Relaxed structures: amorphous Zn57Ga32Sn11 oxide

A learned potential made each cell by melting and quenching, and DFT then relaxed it at 0 K.

A cell of the glass, with its volume free (Ga14O56Sn5Zn25), relaxed in r2SCAN+rVV10:
100
Lattice="10.6396 0 0 0 10.6396 0 0 0 10.6396" pbc="T T T"
Zn 3.877 4.174 0.123
O 4.315 10.428 0.263
Ga 1.237 2.421 0.384
O 9.348 0.029 0.464
O 1.984 8.34 0.55
Sn 5.632 1.458 0.578
Zn 10.179 4.711 0.673
O 7.304 2.724 0.8
O 3.826 5.987 0.829
Ga 8.931 1.766 0.989
Sn 2.48 10.226 1.06
O 4.319 2.755 1.405
O 8.84 7.508 1.362
O 0.97 5.723 1.729
O 5.721 8.568 1.705
Zn 9.823 9.343 1.899
O 1.452 2.686 2.22
O 9.141 4.528 2.349
O 6.392 5.903 2.262
O 0.855 10.549 2.265
Zn 7.21 4.17 2.364
O 6.17 0.789 2.478
Ga 4.62 6.177 2.516
Zn 1.771 7.434 2.454
Zn 7.288 7.713 2.655
O 9.046 1.813 2.806
Ga 1.715 4.462 2.844
Zn 9.727 6.337 2.802
Ga 5.122 9.947 2.805
O 3.384 10.629 2.819
O 3.529 4.752 3.247
O 3.545 7.602 3.22
O 0.134 8.005 3.198
O 8.331 9.522 3.205
Ga 4.302 3.026 3.287
Ga 7.813 0.607 3.406
Sn 1.641 0.985 3.774
O 6.038 3.282 3.793
Zn 9.694 3.37 3.978
O 8.357 6.951 4.247
O 3.031 2.307 4.431
O 0.673 4.608 4.392
O 5.62 9.469 4.526
Zn 9.564 8.543 4.599
O 5.515 6.507 4.742
Ga 4.489 8.065 4.77
O 0.232 1.937 4.937
O 7.764 1.129 5.197
O 8.172 4.104 5.234
Ga 6.868 2.779 5.403
O 1.886 10.44 5.413
Sn 7.362 5.926 5.629
Zn 1.746 3.354 5.664
Zn 0.742 5.907 5.868
Zn 4.321 5.641 6.03
Zn 6.949 10.017 5.985
O 8.891 9.558 6.077
Zn 9.667 0.741 6.168
O 0.442 7.76 6.187
O 2.583 5.201 6.339
O 3.55 7.985 6.326
Ga 1.888 8.849 6.361
O 5.748 2.256 6.694
O 5.959 5.348 6.999
Zn 2.135 0.992 7.062
O 8.486 6.599 7.142
O 2.679 2.782 7.419
O 0.315 4.598 7.375
Zn 9.452 8.222 7.356
O 5.851 9.979 7.521
O 0.255 1.13 7.683
Zn 4.603 3.214 7.802
Zn 4.217 9.201 7.867
O 2.325 9.776 7.966
Zn 6.471 1.085 8.149
Zn 9.225 5.089 8.097
O 8.36 0.602 8.304
O 8.256 3.487 8.269
Sn 2.083 4.652 8.31
Zn 9.559 2.191 8.551
Zn 5.584 6.189 8.721
O 4.076 4.819 8.86
Zn 0.684 10.395 8.998
O 1.896 6.587 9.055
O 10.07 8.921 9.084
O 5.487 2.403 9.435
O 4.644 7.922 9.406
Ga 8.404 9.955 9.641
Zn 7.039 3.702 9.681
O 7.397 8.327 9.712
Zn 0.331 7.382 9.85
O 9.658 5.944 9.891
O 6.779 5.56 10.066
O 1.965 3.865 10.193
O 6.719 0.029 10.336
O 1.695 0.793 10.331
Ga 3.167 7.15 10.256
Ga 8.057 6.778 10.507
Ga 5.777 9.044 10.519
O 10.09 2.797 10.588

A cell of the glass, with its volume free (Ga14O56Sn5Zn25), relaxed in r2SCAN+rVV10:
100
Lattice="10.8256 0 0 0 10.8256 0 0 0 10.8256" pbc="T T T"
O 6.168 5.673 0.016
O 9.184 4.746 0.097
O 3.979 2.415 0.167
Zn 9.537 9.632 0.183
O 5.97 8.614 0.299
O 1.326 3.217 0.632
O 8.822 7.889 0.705
Ga 6.64 10.261 0.859
O 9.502 2.063 1.054
O 3.614 6.599 1.125
O 6.935 3.076 1.276
Ga 1.781 6.624 1.29
O 5.141 0.365 1.393
Sn 10.366 3.828 1.485
Zn 1.552 9.706 1.523
O 2.476 0.614 1.725
Zn 5.217 2.401 1.709
Zn 5.157 7.51 1.825
O 10.512 10.034 1.864
O 0.542 5.477 2.1
Ga 2.163 2.432 2.174
Ga 8.269 8.213 2.447
O 7.616 9.968 2.449
Zn 10.204 0.961 2.521
O 1.663 8.035 2.59
O 3.723 3.196 2.714
Zn 4.016 10.524 2.831
O 6.852 7.125 2.89
O 0.524 2.607 3.062
Zn 7.278 3.558 3.118
O 9.093 4.268 3.145
O 4.543 8.741 3.216
Zn 10.143 5.964 3.531
Zn 0.136 8.855 3.537
O 9.484 7.724 3.739
Zn 7.488 0.474 3.842
O 6.232 1.964 3.755
Zn 3.065 7.663 3.925
Ga 4.23 4.375 4.022
O 6.041 4.761 4.018
O 3.014 5.744 4.059
O 9.249 1.305 4.25
O 3.517 0.634 4.375
Ga 6.79 6.336 4.549
Zn 9.945 3.15 4.574
O 0.971 10.19 4.551
Zn 5.258 8.968 5.066
O 10.78 5.022 5.22
O 6.291 10.561 5.298
Zn 10.363 0.231 5.431
Sn 5.064 1.501 5.374
O 4.119 3.294 5.548
Zn 1.813 5.255 5.461
O 3.303 8.763 5.648
Ga 2.487 10.453 5.639
O 5.656 7.188 5.748
O 8.125 6.376 5.949
Ga 9.556 5.435 6.607
O 8.995 3.608 6.724
O 1.132 0.537 6.911
O 3.806 0.633 6.864
O 2.93 5.672 6.906
Zn 7.455 10.42 6.895
O 9.314 10.599 6.934
O 6.488 1.814 6.963
Zn 4.352 4.416 7.178
Zn 3.523 7.553 7.158
O 6.239 4.853 7.454
Sn 6.722 6.892 7.519
Ga 2.469 1.698 7.639
Ga 7.335 3.372 7.553
O 6.736 8.917 7.776
O 1.487 3.281 7.987
O 1.834 7.904 8.059
Ga 10.576 0.186 8.22
Zn 10.427 3.386 8.215
O 10.52 5.446 8.194
Zn 5.271 1.471 8.442
O 3.999 2.904 8.352
Zn 1.595 5.947 8.37
O 4.888 7.183 8.592
O 8.133 6.649 8.922
O 9.922 1.727 9.006
Zn 5.4 8.992 9.189
O 7.454 2.969 9.412
O 2.177 1.183 9.456
O 10.773 9.757 9.525
O 5.071 10.815 9.541
Ga 1.408 8.622 9.633
Sn 2.564 3.274 9.847
O 2.688 5.225 9.805
Zn 9.838 6.383 9.974
Zn 4.37 6.064 10.216
Ga 8.602 1.717 10.309
O 7.976 0.001 10.533
O 0.726 7.186 10.635
Zn 7.271 7.253 10.558
Sn 3.542 0.431 10.75
Ga 7.326 4.293 10.797
O 2.679 9.403 10.759

A cell of the glass, with its volume free (Ga14O56Sn5Zn25), relaxed in r2SCAN+rVV10:
100
Lattice="10.6166 0 0 0 10.6166 0 0 0 10.6166" pbc="T T T"
Ga 6.539 1.063 0.054
O 10.538 6.03 0.205
O 0.568 9.419 0.248
O 4.813 6.914 0.485
Zn 1.432 2.199 0.648
Ga 3.664 0.146 0.823
O 8.282 1.057 0.807
Zn 10.171 7.826 0.771
O 5.919 4.034 1.041
Sn 6.76 7.198 0.985
Zn 4.309 5.043 1.191
Sn 9.462 4.817 1.345
Zn 3.153 7.845 1.322
Zn 8.526 9.768 1.331
O 5.357 0.861 1.395
O 2.515 5.893 1.381
O 0.594 3.726 1.599
O 2.398 1.079 1.883
O 8.398 6.415 1.967
O 6.872 8.944 2.043
Zn 0.856 10.15 2.108
O 4.08 9.514 2.368
Ga 8.7 1.794 2.516
O 9.835 8.986 2.472
O 8.576 3.628 2.743
Zn 6.562 4.28 2.818
Ga 1.773 4.556 2.846
O 1.868 8.555 2.832
O 3.643 4.174 2.924
O 10.297 1.057 2.995
O 6.013 6.242 2.977
Sn 5.806 10.302 3.075
Zn 3.407 2.205 3.259
O 7.409 0.912 3.541
O 0.498 5.719 3.458
Zn 7.658 7.112 3.823
Zn 4.476 5.784 4.029
Ga 1.236 7.263 4.025
Ga 3.451 9.016 4.085
O 4.816 1.256 4.204
Zn 9.435 9.896 4.152
O 1.876 3.118 4.403
O 6.67 3.652 4.637
O 3.137 7.193 4.572
O 5.309 9.101 4.623
Zn 0.296 1.998 4.652
Zn 8.681 4.273 4.733
O 8.171 8.683 4.897
Ga 6.472 1.845 5.053
O 8.371 6.005 5.237
O 2.69 10.28 5.234
O 0.537 8.141 5.486
O 10.494 0.261 5.593
O 9.412 2.767 5.62
O 4.213 5.004 5.824
Ga 2.597 3.982 5.958
Zn 9.314 7.517 6.037
Zn 3.855 1.098 6.109
Zn 6.568 9.152 6.083
Ga 1.195 9.728 6.149
O 7.216 0.474 6.2
O 1.663 5.533 6.343
Zn 5.878 4.291 6.502
Zn 3.239 6.746 6.523
O 5.499 2.376 6.673
Zn 9.082 0.773 6.795
O 2.73 2.549 7.143
O 4.862 10.559 7.333
Zn 8.98 3.591 7.362
O 7.214 8.15 7.6
Ga 6.402 1.157 7.849
O 7.329 4.589 7.765
O 9.802 6.899 7.808
Ga 0.623 5.801 7.872
O 4.003 7.851 7.853
O 1.714 9.903 7.938
Zn 7.945 6.422 8.113
O 8.272 1.906 8.171
O 10.61 4.087 8.248
O 9.515 9.983 8.248
Zn 1.304 2.722 8.459
Sn 3.65 9.709 8.613
Ga 7.991 9.165 8.894
O 4.755 4.655 9.027
O 2.048 6.23 9.032
Zn 3.936 2.83 9.093
Zn 4.107 6.478 9.219
Ga 0.407 10.21 9.265
O 6.682 10.442 9.307
O 5.98 2.323 9.446
O 3.525 0.944 9.682
O 0.417 1.443 9.703
Sn 6.633 4.247 9.746
Zn 9.216 2.082 9.826
O 7.188 6.151 9.943
O 2.291 3.537 10.099
O 8.531 3.745 10.521
Ga 1.6 5.24 10.509
O 3.405 9.146 10.494
O 8.314 8.405 10.55

A cell of the glass, with its volume free (Ga14O56Sn5Zn25), relaxed in r2SCAN+rVV10:
100
Lattice="10.6648 0 0 0 10.6648 0 0 0 10.6648" pbc="T T T"
Zn 8.126 6.662 0.132
O 10.376 5.996 0.241
O 2.532 7.498 0.173
Zn 1.709 0.075 0.431
O 6.634 2.122 0.541
Zn 4.16 6.104 0.647
O 3.606 2.421 0.899
O 2.593 4.864 0.909
Ga 1.381 6.305 1.009
O 5.244 7.695 0.969
Ga 9.512 9.224 1.292
O 3.605 10.239 1.348
Zn 8.352 1.906 1.384
O 7.894 5.098 1.537
O 8.127 8.06 1.509
Zn 4.964 1.082 1.574
O 5.227 4.716 1.571
Ga 0.884 2.342 1.779
Zn 9.733 4.969 1.934
O 9.839 2.949 2.142
O 8.867 0.153 2.223
Ga 6.45 8.304 2.238
O 1.088 0.576 2.29
Ga 3.784 3.667 2.365
O 6.14 10.081 2.531
Ga 6.547 5.236 2.747
O 0.682 5.83 2.694
O 10.552 8.927 2.836
O 1.912 3.208 3.04
Zn 2.791 9.824 3.026
O 4.792 2.303 3.24
O 2.501 7.95 3.195
Ga 10.337 10.638 3.438
O 7.647 2.135 3.47
Ga 7.376 0.201 3.635
O 6.376 6.939 3.557
O 3.625 5.054 3.8
Zn 0.587 7.478 3.816
Ga 9.23 2.783 4.233
Ga 1.267 4.65 4.168
Ga 3.276 6.824 4.346
O 10.047 4.397 4.427
O 6.459 4.493 4.448
O 2.678 0.15 4.635
Zn 1.865 1.81 4.557
Ga 6.088 2.578 4.584
O 10.501 1.385 4.679
O 8.747 10.19 4.824
O 6.239 0.614 5.084
O 1.716 6.17 5.222
O 9.896 7.273 5.224
Zn 4.307 0.639 5.4
Zn 3.718 4.203 5.547
O 1.904 3.444 5.63
Sn 6.15 6.31 5.592
O 4.475 7.456 5.578
Zn 9.361 5.458 5.816
Ga 8.884 8.603 5.874
O 4.802 2.628 6.024
O 8.486 2.584 6.033
O 7.128 8.105 6.252
Sn 9.347 0.818 6.552
O 7.615 5.44 6.684
Zn 6.337 9.891 6.671
Zn 0.787 6.826 6.815
O 4.886 5.163 6.93
O 4.461 10.147 6.985
O 9.861 9.588 7.129
Zn 3.655 8.364 7.198
Zn 1.411 2.952 7.41
O 10.02 5.871 7.627
O 7.645 0.269 7.693
O 0.13 1.554 7.705
Zn 8.013 3.684 7.666
O 1.856 8.036 7.658
Ga 4.858 3.405 7.815
Zn 8.191 6.624 8.155
O 3.322 2.335 8.339
Zn 3.791 0.483 8.471
O 6.447 2.75 8.465
O 1.502 4.288 8.804
Zn 5.261 6.133 8.764
O 4.638 7.893 8.856
Zn 9.319 9.592 9.048
O 9.053 3.514 9.278
Zn 10.393 4.923 9.285
O 8.374 8.01 9.362
Zn 1.381 8.439 9.41
Sn 6.953 1.07 9.45
Zn 10.146 1.962 9.51
O 4.495 4.433 9.511
O 6.974 5.605 9.535
O 2.654 10.018 9.545
O 5.332 10.65 9.812
O 8.789 0.628 10.134
Sn 2.774 3.43 10.065
Sn 4.193 8.999 10.492
O 1.115 2.093 10.62
Zn 6.431 4.041 10.602
O 0.084 9.418 10.571

A cell of the glass, with its volume free (Ga14O54Sn4Zn25), relaxed in r2SCAN+rVV10:
97
Lattice="10.6985 0 0 0 10.6985 0 0 0 10.6985" pbc="T T T"
Ga 1.054 2.515 0.075
O 6.387 10.377 0.089
O 10.675 3.973 0.237
O 2.842 2.495 0.254
Zn 8.721 3.491 0.342
O 3.713 8.048 0.333
O 6.485 7.468 0.505
Ga 6.337 1.475 0.617
O 8.719 9.299 0.834
Ga 9.253 0.411 0.863
O 7.686 5.012 0.947
Zn 0.082 5.748 0.957
O 0.271 1.161 1.092
O 8.093 1.834 1.29
Zn 10.6 8.715 1.438
Ga 6.988 9.001 1.45
O 4.294 4.492 1.795
Ga 3.569 2.843 1.944
Zn 6.101 4.361 1.893
Zn 3.942 9.093 1.919
O 5.097 1.736 1.962
O 0.88 7.187 1.99
O 9.915 5.256 2.73
Zn 8.053 6.023 2.674
O 5.781 9.679 2.696
O 2.459 10.191 2.67
O 10.106 10.104 2.782
O 2.065 2.456 2.989
Sn 0.888 0.795 3.068
O 7.556 7.824 3.114
Zn 9.112 3.646 3.441
O 7.308 4.298 3.449
Zn 5.338 0.818 3.606
Ga 0.565 6.274 3.594
O 3.98 8.134 3.64
Zn 9.175 8.735 3.917
O 10.02 2.018 3.987
Ga 5.862 8.152 4.147
O 1.952 5.438 4.386
Zn 2.56 3.618 4.511
Sn 2.884 9.611 4.623
O 4.414 3.256 4.716
O 10.187 7.246 4.768
Zn 8.495 0.928 4.909
O 6.73 1.523 4.873
Zn 6.337 3.524 4.873
Zn 3.481 6.494 4.894
O 1.203 0.018 4.959
O 5.444 6.455 4.972
O 4.178 0.306 5.101
O 9.528 4.372 5.483
O 8.847 9.815 5.471
Ga 10.473 2.838 5.685
O 6.141 9.063 5.71
O 2.509 8.072 5.789
O 1.543 2.772 6.031
Ga 9.358 6.112 6.037
Zn 5.855 0.246 6.139
Zn 10.523 10.417 6.242
O 7.723 6.779 6.445
O 9.617 1.51 6.643
Zn 4.402 3.459 6.598
Zn 7.754 8.732 6.708
O 6.3 4.156 6.804
O 3.847 5.472 6.889
Sn 5.844 6.217 6.945
Zn 1.133 7.734 6.948
O 10.294 6.632 7.56
O 0.201 9.33 7.749
Ga 1.916 2.738 7.825
O 6.214 0.024 8.018
O 3.693 2.592 8.105
O 5.01 7.772 8.246
Ga 2.737 5.607 8.347
O 1.352 4.408 8.385
Zn 4.626 9.72 8.367
Zn 9.443 1.982 8.482
Zn 6.909 3.803 8.623
O 8.223 8.629 8.639
O 1.923 7.182 8.726
Zn 10.29 5.053 8.887
O 0.782 1.786 8.989
O 8.819 3.715 8.998
O 6.487 5.757 8.981
Ga 10.007 8.112 8.973
O 2.908 10.012 9.037
Zn 1.04 10.591 8.999
Ga 7.488 10.203 9.27
O 8.962 0.566 9.655
O 3.82 5.272 9.812
Zn 4.219 3.332 9.86
Ga 2.328 8.488 9.919
Sn 5.022 6.828 10.041
O 6.066 2.804 10.078
O 9.773 6.614 10.144
Zn 7.879 6.396 10.249
O 0.563 9.044 10.306

A cell of the glass, with its volume free (Ga14O56Sn5Zn25), relaxed in r2SCAN+rVV10:
100
Lattice="10.8982 0 0 0 10.8982 0 0 0 10.8982" pbc="T T T"
O 6.495 2.029 0.017
Zn 5.031 3.288 0.013
Zn 9.044 9.126 0.082
O 1.605 4.039 0.506
O 7.354 6.104 0.52
O 1.702 1.145 0.606
O 1.908 6.562 0.636
O 9.47 1.358 0.655
Ga 1.421 8.345 0.666
Ga 5.795 9.449 0.655
O 7.546 10.111 0.739
O 4.59 10.813 0.686
O 10.676 9.127 1.323
Zn 10.891 0.339 1.357
Sn 7.668 1.208 1.537
O 4.172 3.079 1.769
Zn 7.075 4.853 1.8
O 5.489 8.192 1.936
Zn 4.701 1.23 2.076
O 2.475 8.889 2.127
Zn 2.312 2.298 2.208
O 7.228 3.088 2.257
Sn 1.452 5.271 2.274
O 6.244 0.45 2.812
O 8.487 7.47 2.824
Zn 3.82 7.597 2.771
O 0.052 6.493 2.906
Ga 10.213 8.202 2.865
O 3.218 5.806 3.008
Zn 4.618 4.431 3.132
O 0.546 0.136 3.182
Ga 6.665 7.761 3.234
O 3.203 0.91 3.349
O 1.439 3.569 3.3
Ga 2.201 10.264 3.322
O 6.231 5.76 3.362
O 8.627 0.982 3.486
Zn 9.044 5.851 3.73
Zn 8.042 3.015 3.972
O 9.517 4.112 3.967
Zn 10.309 1.057 4.388
O 4.931 7.797 4.545
O 7.275 9.151 4.484
O 10.274 8.783 4.628
Sn 6.985 0.266 4.673
O 4.21 3.412 4.786
O 2.501 9.427 4.936
Zn 3.869 1.414 5.122
Zn 2.342 3.73 5.124
O 6.836 2.306 5.266
Zn 5.811 6.262 5.276
Ga 8.638 8.315 5.4
O 8.129 6.538 5.469
O 5.104 10.832 5.472
Ga 4.236 9.173 5.578
Zn 10.289 3.968 5.711
O 10.825 2.094 5.832
Zn 0.751 9.399 5.836
O 1.078 4.851 5.874
Zn 5.484 3.519 6.223
O 8.287 0.416 6.251
O 2.748 2.099 6.63
O 6.118 5.214 6.736
Zn 1.237 6.307 6.934
Ga 7.781 2.195 6.983
O 8.713 3.821 6.961
Ga 7.984 5.557 7.144
O 8.794 8.749 7.143
Ga 1.028 1.571 7.178
O 3.997 8.661 7.329
O 0.955 10.673 7.258
O 0.957 8.096 7.398
O 9.981 6.081 7.647
O 5.909 2.349 7.779
Ga 8.471 10.459 7.963
Zn 4.014 1.864 8.132
Zn 2.253 9.52 8.169
Sn 10.12 7.957 8.442
O 6.658 10.338 8.461
O 8.46 1.422 8.59
Zn 10.825 4.534 8.619
Ga 5.042 9.526 8.578
O 1.683 5.447 8.669
O 3.763 0.033 8.812
O 0.531 2.484 8.821
O 7.562 6.301 8.796
Zn 6.519 1.16 9.289
O 9.679 9.784 9.257
O 3.38 3.026 9.66
Zn 9.449 2.364 9.905
Zn 6.02 6.62 10.004
O 5.317 8.427 10.043
O 9.621 4.258 10.104
O 1.85 9.244 10.075
Sn 2.798 5.227 10.218
Ga 8.695 5.817 10.215
Ga 1.696 2.508 10.267
O 9.817 7.324 10.333
O 4.721 5.255 10.534
Zn 2.985 10.69 10.658
